Relaxed structures from a DFT study of the ⟨100⟩ edge dislocation in Fe (Im-3m)

They can include metastable forms and reference structures, such as a clean host or a free molecule. Learned potentials proposed many of the starting structures, and made any amorphous part.

A clean dipole's atoms and cell (Fe294, net moment 673.6 μB), relaxed in RPBE:
294
Lattice="30.4658 0 0 0.0644 28.3304 2.0237 0 0 4.0475" pbc="T T T"
Fe 1.172 0.083 0.028
Fe 13.345 0.108 0.028
Fe 4.223 0.248 0.028
Fe 7.251 0.347 0.028
Fe 10.27 0.291 0.028
Fe 14.89 0.008 2.052
Fe 30.123 0.007 2.052
Fe 2.696 0.164 2.052
Fe 11.8 0.211 2.052
Fe 5.742 0.313 2.052
Fe 8.756 0.34 2.052
Fe 19.555 1.721 2.052
Fe 22.526 1.685 2.052
Fe 25.5 1.749 2.052
Fe 16.546 1.847 2.052
Fe 28.502 1.878 2.052
Fe 1.052 2.021 2.052
Fe 13.49 2.027 2.051
Fe 4.117 2.197 2.052
Fe 10.346 2.272 2.052
Fe 7.239 2.361 2.052
Fe 21.06 3.704 2.052
Fe 23.992 3.714 2.052
Fe 18.117 3.765 2.051
Fe 26.937 3.792 2.052
Fe 15.14 3.885 2.051
Fe 29.902 3.909 2.052
Fe 2.425 4.039 2.052
Fe 12.114 4.043 2.051
Fe 5.536 4.23 2.052
Fe 8.842 4.354 2.051
Fe 19.625 5.737 2.052
Fe 22.527 5.716 2.052
Fe 16.713 5.816 2.051
Fe 25.431 5.754 2.052
Fe 28.342 5.842 2.052
Fe 13.783 5.937 2.051
Fe 0.797 5.956 2.052
Fe 3.737 6.079 2.052
Fe 10.825 6.076 2.051
Fe 6.919 6.253 2.052
Fe 21.095 7.74 2.052
Fe 23.966 7.748 2.052
Fe 18.228 7.792 2.052
Fe 26.835 7.811 2.052
Fe 15.371 7.898 2.051
Fe 29.696 7.918 2.052
Fe 2.066 8.05 2.052
Fe 12.544 8.047 2.051
Fe 4.827 8.201 2.051
Fe 9.835 8.235 2.051
Fe 7.383 8.569 2.051
Fe 19.695 9.79 2.052
Fe 22.534 9.764 2.052
Fe 25.374 9.804 2.052
Fe 16.877 9.885 2.052
Fe 28.196 9.904 2.052
Fe 0.519 10.045 2.052
Fe 14.1 10.038 2.051
Fe 3.263 10.215 2.052
Fe 11.379 10.243 2.051
Fe 5.947 10.447 2.051
Fe 8.701 10.501 2.051
Fe 21.126 11.8 2.052
Fe 23.947 11.808 2.052
Fe 18.321 11.88 2.052
Fe 26.751 11.897 2.052
Fe 15.554 12.033 2.052
Fe 29.524 12.044 2.052
Fe 1.806 12.215 2.052
Fe 12.821 12.231 2.051
Fe 4.539 12.402 2.051
Fe 10.094 12.44 2.051
Fe 7.307 12.512 2.051
Fe 22.538 13.82 2.052
Fe 19.736 13.868 2.052
Fe 25.334 13.889 2.052
Fe 16.974 14.025 2.052
Fe 28.096 14.043 2.052
Fe 0.376 14.216 2.052
Fe 14.239 14.223 2.052
Fe 3.126 14.385 2.051
Fe 11.496 14.41 2.051
Fe 5.905 14.506 2.051
Fe 8.711 14.517 2.051
Fe 21.138 15.849 2.052
Fe 23.931 15.868 2.052
Fe 18.385 16.007 2.052
Fe 26.672 16.038 2.052
Fe 15.661 16.218 2.052
Fe 29.411 16.217 2.052
Fe 1.703 16.38 2.052
Fe 12.913 16.398 2.052
Fe 4.493 16.501 2.051
Fe 10.125 16.517 2.052
Fe 7.308 16.553 2.051
Fe 22.536 17.827 2.052
Fe 19.8 17.966 2.052
Fe 25.232 18.025 2.052
Fe 17.113 18.214 2.052
Fe 27.947 18.219 2.052
Fe 0.249 18.375 2.052
Fe 14.363 18.391 2.052
Fe 3.057 18.498 2.052
Fe 11.563 18.516 2.052
Fe 5.89 18.57 2.052
Fe 8.732 18.577 2.052
Fe 21.268 19.849 2.052
Fe 23.708 20.023 2.052
Fe 18.678 20.218 2.052
Fe 26.381 20.219 2.052
Fe 15.893 20.38 2.052
Fe 29.193 20.363 2.052
Fe 1.578 20.485 2.052
Fe 13.047 20.507 2.052
Fe 4.444 20.572 2.052
Fe 7.314 20.609 2.052
Fe 10.184 20.587 2.052
Fe 20.674 22.147 2.052
Fe 24.618 22.206 2.052
Fe 17.538 22.338 2.052
Fe 27.582 22.329 2.052
Fe 30.509 22.448 2.051
Fe 14.593 22.474 2.052
Fe 2.959 22.552 2.051
Fe 5.866 22.618 2.052
Fe 8.768 22.627 2.052
Fe 11.674 22.575 2.052
Fe 22.646 23.974 2.052
Fe 19.323 24.172 2.052
Fe 25.9 24.234 2.052
Fe 16.208 24.385 2.052
Fe 28.918 24.373 2.051
Fe 1.427 24.498 2.051
Fe 13.211 24.527 2.052
Fe 4.383 24.599 2.052
Fe 7.319 24.646 2.052
Fe 10.253 24.621 2.052
Fe 21.061 25.995 2.052
Fe 24.16 26.041 2.052
Fe 17.915 26.206 2.052
Fe 27.274 26.246 2.052
Fe 14.821 26.413 2.052
Fe 30.302 26.396 2.052
Fe 2.846 26.537 2.052
Fe 5.835 26.639 2.052
Fe 11.787 26.571 2.052
Fe 8.802 26.656 2.052
Fe 22.593 27.998 2.052
Fe 19.575 28.054 2.052
Fe 25.622 28.098 2.052
Fe 16.499 28.238 2.052
Fe 28.672 28.263 2.052
Fe 21.043 1.69 4.075
Fe 24.01 1.706 4.076
Fe 18.057 1.775 4.075
Fe 26.998 1.809 4.076
Fe 15.023 1.933 4.075
Fe 30.009 1.949 4.076
Fe 2.57 2.099 4.075
Fe 11.929 2.14 4.075
Fe 5.684 2.304 4.075
Fe 8.783 2.351 4.075
Fe 19.591 3.725 4.075
Fe 22.525 3.7 4.075
Fe 25.462 3.746 4.076
Fe 16.633 3.819 4.075
Fe 28.417 3.847 4.076
Fe 0.926 3.973 4.076
Fe 13.636 3.961 4.075
Fe 3.944 4.111 4.075
Fe 10.521 4.174 4.075
Fe 7.198 4.372 4.075
Fe 21.077 5.719 4.075
Fe 23.978 5.728 4.076
Fe 18.171 5.771 4.075
Fe 26.886 5.793 4.076
Fe 15.251 5.872 4.075
Fe 29.801 5.897 4.076
Fe 2.262 6.017 4.076
Fe 12.306 6.008 4.075
Fe 5.227 6.139 4.075
Fe 9.169 6.2 4.075
Fe 22.531 7.737 4.076
Fe 16.798 7.839 4.075
Fe 19.661 7.759 4.075
Fe 25.401 7.773 4.076
Fe 28.267 7.861 4.076
Fe 0.652 7.982 4.076
Fe 13.952 7.966 4.075
Fe 3.464 8.126 4.075
Fe 11.167 8.128 4.075
Fe 6.138 8.321 4.075
Fe 8.579 8.498 4.075
Fe 18.282 9.83 4.075
Fe 21.113 9.768 4.075
Fe 23.955 9.776 4.076
Fe 26.788 9.847 4.076
Fe 15.482 9.955 4.075
Fe 29.596 9.97 4.075
Fe 1.898 10.126 4.075
Fe 12.732 10.132 4.075
Fe 4.613 10.32 4.075
Fe 10.046 10.381 4.075
Fe 7.309 10.519 4.075
Fe 19.72 11.829 4.075
Fe 22.537 11.793 4.076
Fe 25.352 11.844 4.076
Fe 16.932 11.948 4.075
Fe 28.142 11.965 4.076
Fe 0.434 12.128 4.075
Fe 14.184 12.128 4.075
Fe 3.173 12.307 4.075
Fe 11.46 12.34 4.075
Fe 5.915 12.478 4.075
Fe 8.707 12.497 4.075
Fe 21.134 13.829 4.076
Fe 23.94 13.84 4.076
Fe 18.349 13.936 4.075
Fe 26.719 13.96 4.076
Fe 15.606 14.123 4.075
Fe 29.469 14.129 4.075
Fe 1.75 14.302 4.075
Fe 12.871 14.321 4.075
Fe 4.511 14.456 4.075
Fe 7.307 14.526 4.075
Fe 10.109 14.478 4.075
Fe 22.538 15.833 4.076
Fe 19.751 15.906 4.076
Fe 25.306 15.943 4.076
Fe 17.024 16.115 4.076
Fe 28.04 16.13 4.075
Fe 0.321 16.302 4.075
Fe 14.292 16.314 4.075
Fe 3.094 16.448 4.075
Fe 5.898 16.537 4.075
Fe 8.719 16.546 4.075
Fe 11.524 16.467 4.075
Fe 21.144 17.845 4.076
Fe 23.898 17.898 4.076
Fe 18.467 18.103 4.076
Fe 26.583 18.13 4.075
Fe 15.745 18.308 4.076
Fe 29.326 18.3 4.075
Fe 1.649 18.442 4.075
Fe 4.471 18.542 4.075
Fe 12.968 18.461 4.076
Fe 7.311 18.582 4.075
Fe 10.15 18.555 4.075
Fe 22.463 19.775 4.076
Fe 20.011 20.112 4.076
Fe 25.019 20.143 4.076
Fe 17.301 20.299 4.076
Fe 27.779 20.295 4.075
Fe 0.149 20.427 4.075
Fe 14.474 20.448 4.076
Fe 3.009 20.534 4.075
Fe 5.879 20.598 4.075
Fe 8.749 20.606 4.075
Fe 11.617 20.554 4.076
Fe 22.925 22.092 4.075
Fe 19.02 22.271 4.076
Fe 26.108 22.266 4.075
Fe 16.061 22.409 4.076
Fe 29.048 22.389 4.075
Fe 1.503 22.504 4.075
Fe 13.131 22.53 4.076
Fe 4.414 22.591 4.075
Fe 7.317 22.63 4.075
Fe 10.22 22.608 4.076
Fe 21.003 23.992 4.076
Fe 24.308 24.115 4.076
Fe 17.73 24.303 4.076
Fe 27.42 24.306 4.075
Fe 30.408 24.437 4.075
Fe 14.704 24.461 4.076
Fe 2.907 24.553 4.075
Fe 5.853 24.631 4.075
Fe 8.785 24.642 4.076
Fe 11.728 24.581 4.076
Fe 22.606 25.985 4.076
Fe 19.499 26.074 4.076
Fe 25.727 26.148 4.076
Fe 16.355 26.32 4.076
Fe 28.793 26.324 4.075
Fe 1.342 26.468 4.075
Fe 13.298 26.499 4.076
Fe 4.344 26.596 4.075
Fe 10.29 26.625 4.076
Fe 7.319 26.661 4.075
Fe 21.088 28.006 4.076
Fe 24.102 28.033 4.076
Fe 18.044 28.135 4.076
Fe 27.149 28.181 4.076

A clean dipole's atoms and cell (Fe294, net moment 673.8 μB), relaxed in RPBE:
294
Lattice="30.466 0 0 0.0737 28.3323 2.0237 0 0 4.0475" pbc="T T T"
Fe 2.216 0.102 2.025
Fe 14.407 0.059 2.025
Fe 5.255 0.254 2.025
Fe 8.28 0.337 2.025
Fe 11.306 0.264 2.025
Fe 19.123 1.727 2.024
Fe 22.1 1.68 2.025
Fe 25.072 1.734 2.025
Fe 16.097 1.868 2.024
Fe 28.064 1.852 2.025
Fe 0.596 1.981 2.025
Fe 3.614 2.118 2.025
Fe 12.987 2.09 2.024
Fe 6.72 2.305 2.025
Fe 9.82 2.327 2.025
Fe 20.637 3.702 2.024
Fe 23.57 3.705 2.025
Fe 17.687 3.771 2.024
Fe 26.512 3.775 2.025
Fe 14.693 3.904 2.024
Fe 29.468 3.883 2.025
Fe 1.97 4.001 2.025
Fe 4.988 4.13 2.025
Fe 11.579 4.122 2.024
Fe 8.241 4.36 2.025
Fe 19.208 5.738 2.024
Fe 22.111 5.71 2.025
Fe 25.014 5.742 2.025
Fe 16.291 5.824 2.024
Fe 27.923 5.823 2.025
Fe 0.372 5.931 2.025
Fe 3.296 6.041 2.025
Fe 13.346 5.954 2.024
Fe 10.23 6.145 2.024
Fe 6.274 6.155 2.025
Fe 20.686 7.738 2.025
Fe 23.556 7.739 2.025
Fe 17.821 7.798 2.024
Fe 26.427 7.795 2.025
Fe 14.971 7.912 2.024
Fe 29.291 7.894 2.025
Fe 1.671 8.015 2.025
Fe 12.17 8.071 2.024
Fe 4.474 8.15 2.025
Fe 7.125 8.357 2.024
Fe 9.558 8.428 2.024
Fe 19.295 9.795 2.025
Fe 22.13 9.759 2.025
Fe 24.972 9.79 2.025
Fe 16.488 9.903 2.024
Fe 27.801 9.879 2.025
Fe 0.137 10.007 2.025
Fe 13.731 10.074 2.024
Fe 2.901 10.159 2.025
Fe 5.612 10.345 2.024
Fe 11.041 10.324 2.024
Fe 8.318 10.509 2.024
Fe 20.728 11.803 2.025
Fe 23.547 11.797 2.025
Fe 17.93 11.897 2.025
Fe 26.357 11.874 2.025
Fe 29.139 12.006 2.025
Fe 15.176 12.068 2.025
Fe 1.431 12.163 2.025
Fe 4.173 12.332 2.025
Fe 12.456 12.289 2.024
Fe 6.92 12.482 2.024
Fe 9.713 12.473 2.024
Fe 22.138 13.816 2.025
Fe 19.342 13.885 2.025
Fe 24.938 13.868 2.025
Fe 27.706 14.005 2.025
Fe 16.59 14.061 2.025
Fe 30.459 14.166 2.025
Fe 2.746 14.327 2.024
Fe 13.862 14.271 2.025
Fe 11.11 14.448 2.024
Fe 5.514 14.465 2.024
Fe 8.314 14.516 2.024
Fe 20.739 15.86 2.025
Fe 23.532 15.851 2.025
Fe 17.996 16.043 2.025
Fe 26.28 16.001 2.025
Fe 29.021 16.17 2.025
Fe 1.313 16.327 2.024
Fe 15.275 16.264 2.025
Fe 12.522 16.435 2.025
Fe 4.095 16.459 2.024
Fe 6.905 16.535 2.024
Fe 9.724 16.53 2.024
Fe 22.134 17.823 2.025
Fe 19.41 18.008 2.025
Fe 24.84 17.988 2.025
Fe 27.551 18.175 2.025
Fe 16.721 18.259 2.025
Fe 30.315 18.326 2.025
Fe 13.964 18.43 2.025
Fe 2.652 18.454 2.024
Fe 5.48 18.543 2.024
Fe 11.157 18.537 2.025
Fe 8.322 18.574 2.024
Fe 20.894 19.904 2.025
Fe 23.327 19.976 2.025
Fe 25.978 20.183 2.025
Fe 18.282 20.262 2.025
Fe 28.781 20.318 2.025
Fe 1.161 20.439 2.024
Fe 15.481 20.421 2.025
Fe 4.025 20.538 2.024
Fe 12.631 20.535 2.025
Fe 6.896 20.594 2.024
Fe 9.766 20.594 2.025
Fe 20.223 22.188 2.025
Fe 24.179 22.178 2.025
Fe 27.156 22.292 2.024
Fe 17.106 22.379 2.025
Fe 30.081 22.402 2.024
Fe 2.529 22.51 2.024
Fe 14.161 22.509 2.025
Fe 5.438 22.591 2.024
Fe 8.341 22.623 2.025
Fe 11.244 22.595 2.025
Fe 22.212 23.973 2.025
Fe 18.874 24.211 2.025
Fe 25.464 24.203 2.025
Fe 28.482 24.332 2.024
Fe 0.985 24.45 2.024
Fe 15.759 24.428 2.025
Fe 3.94 24.558 2.024
Fe 6.882 24.628 2.025
Fe 9.815 24.631 2.025
Fe 12.765 24.562 2.025
Fe 20.632 26.006 2.025
Fe 23.733 26.028 2.025
Fe 17.465 26.243 2.025
Fe 26.839 26.215 2.024
Fe 29.856 26.352 2.024
Fe 2.388 26.481 2.024
Fe 14.355 26.464 2.025
Fe 5.38 26.599 2.025
Fe 11.329 26.606 2.025
Fe 8.353 26.653 2.025
Fe 22.172 27.996 2.025
Fe 19.146 28.069 2.025
Fe 25.197 28.079 2.025
Fe 28.236 28.231 2.025
Fe 16.045 28.274 2.025
Fe 0.709 0.033 4.048
Fe 3.734 0.177 4.048
Fe 12.848 0.173 4.048
Fe 6.771 0.311 4.048
Fe 9.788 0.321 4.048
Fe 20.615 1.69 4.048
Fe 23.584 1.696 4.048
Fe 17.618 1.787 4.048
Fe 26.566 1.788 4.048
Fe 29.563 1.917 4.048
Fe 2.099 2.046 4.048
Fe 14.558 1.967 4.048
Fe 5.158 2.211 4.048
Fe 11.391 2.234 4.048
Fe 8.273 2.349 4.048
Fe 19.166 3.727 4.048
Fe 22.104 3.695 4.048
Fe 25.039 3.733 4.048
Fe 16.197 3.83 4.048
Fe 27.988 3.826 4.049
Fe 0.484 3.942 4.049
Fe 13.171 3.988 4.048
Fe 3.467 4.061 4.048
Fe 6.585 4.244 4.048
Fe 9.889 4.32 4.048
Fe 20.66 5.717 4.048
Fe 23.562 5.719 4.048
Fe 17.752 5.775 4.048
Fe 26.468 5.778 4.048
Fe 14.823 5.884 4.048
Fe 29.38 5.875 4.049
Fe 1.831 5.986 4.048
Fe 11.868 6.022 4.048
Fe 4.77 6.097 4.048
Fe 8.005 6.259 4.049
Fe 22.121 7.731 4.048
Fe 16.393 7.849 4.048
Fe 19.253 7.761 4.048
Fe 24.992 7.761 4.048
Fe 27.86 7.841 4.048
Fe 0.251 7.953 4.048
Fe 13.557 7.99 4.048
Fe 3.083 8.079 4.048
Fe 5.829 8.224 4.048
Fe 10.824 8.167 4.048
Fe 8.365 8.586 4.048
Fe 17.887 9.84 4.048
Fe 20.711 9.768 4.048
Fe 23.551 9.766 4.048
Fe 26.389 9.828 4.048
Fe 29.206 9.94 4.048
Fe 15.101 9.981 4.048
Fe 1.525 10.08 4.048
Fe 4.264 10.244 4.048
Fe 12.375 10.184 4.048
Fe 6.946 10.466 4.048
Fe 9.708 10.472 4.048
Fe 19.324 11.839 4.048
Fe 22.136 11.789 4.048
Fe 24.954 11.827 4.049
Fe 27.752 11.934 4.048
Fe 16.547 11.974 4.048
Fe 0.055 12.083 4.048
Fe 2.804 12.245 4.048
Fe 13.814 12.174 4.048
Fe 5.54 12.42 4.048
Fe 11.096 12.403 4.048
Fe 8.315 12.504 4.048
Fe 20.736 13.835 4.049
Fe 23.541 13.827 4.049
Fe 26.326 13.93 4.049
Fe 17.959 13.962 4.048
Fe 29.083 14.085 4.048
Fe 1.369 14.248 4.048
Fe 15.226 14.166 4.048
Fe 4.126 14.403 4.048
Fe 12.493 14.371 4.048
Fe 6.911 14.506 4.048
Fe 9.716 14.498 4.048
Fe 22.137 15.829 4.049
Fe 19.356 15.929 4.049
Fe 24.912 15.913 4.049
Fe 27.648 16.088 4.048
Fe 16.638 16.158 4.049
Fe 30.397 16.25 4.048
Fe 2.7 16.399 4.048
Fe 13.905 16.358 4.048
Fe 5.498 16.506 4.048
Fe 8.316 16.544 4.048
Fe 11.128 16.494 4.048
Fe 20.744 17.861 4.049
Fe 23.506 17.868 4.049
Fe 18.077 18.148 4.049
Fe 26.188 18.089 4.048
Fe 28.927 18.253 4.048
Fe 1.246 18.393 4.048
Fe 15.351 18.352 4.049
Fe 4.063 18.505 4.048
Fe 12.565 18.493 4.048
Fe 6.901 18.567 4.048
Fe 9.741 18.565 4.048
Fe 22.087 19.747 4.049
Fe 24.623 20.109 4.049
Fe 19.628 20.165 4.049
Fe 16.895 20.342 4.049
Fe 27.37 20.254 4.048
Fe 30.201 20.38 4.048
Fe 2.592 20.492 4.048
Fe 14.059 20.483 4.049
Fe 5.46 20.572 4.048
Fe 8.331 20.602 4.048
Fe 11.199 20.572 4.048
Fe 22.449 22.074 4.048
Fe 25.682 22.236 4.048
Fe 18.585 22.31 4.049
Fe 28.621 22.347 4.048
Fe 15.629 22.449 4.049
Fe 1.072 22.458 4.048
Fe 3.984 22.555 4.048
Fe 6.89 22.614 4.048
Fe 9.792 22.616 4.049
Fe 12.7 22.558 4.049
Fe 20.564 24.012 4.048
Fe 23.867 24.089 4.048
Fe 17.281 24.344 4.049
Fe 26.986 24.272 4.048
Fe 29.968 24.391 4.048
Fe 2.464 24.506 4.048
Fe 14.255 24.502 4.049
Fe 5.413 24.6 4.048
Fe 8.348 24.638 4.048
Fe 11.286 24.606 4.049
Fe 22.18 25.984 4.048
Fe 19.062 26.098 4.048
Fe 25.295 26.122 4.048
Fe 28.354 26.287 4.048
Fe 0.889 26.416 4.048
Fe 15.895 26.365 4.049
Fe 3.886 26.545 4.048
Fe 12.834 26.545 4.049
Fe 6.869 26.637 4.048
Fe 9.837 26.642 4.049
Fe 20.665 28.012 4.048
Fe 23.681 28.022 4.048
Fe 17.605 28.159 4.048
Fe 26.719 28.156 4.048
Fe 29.744 28.3 4.048
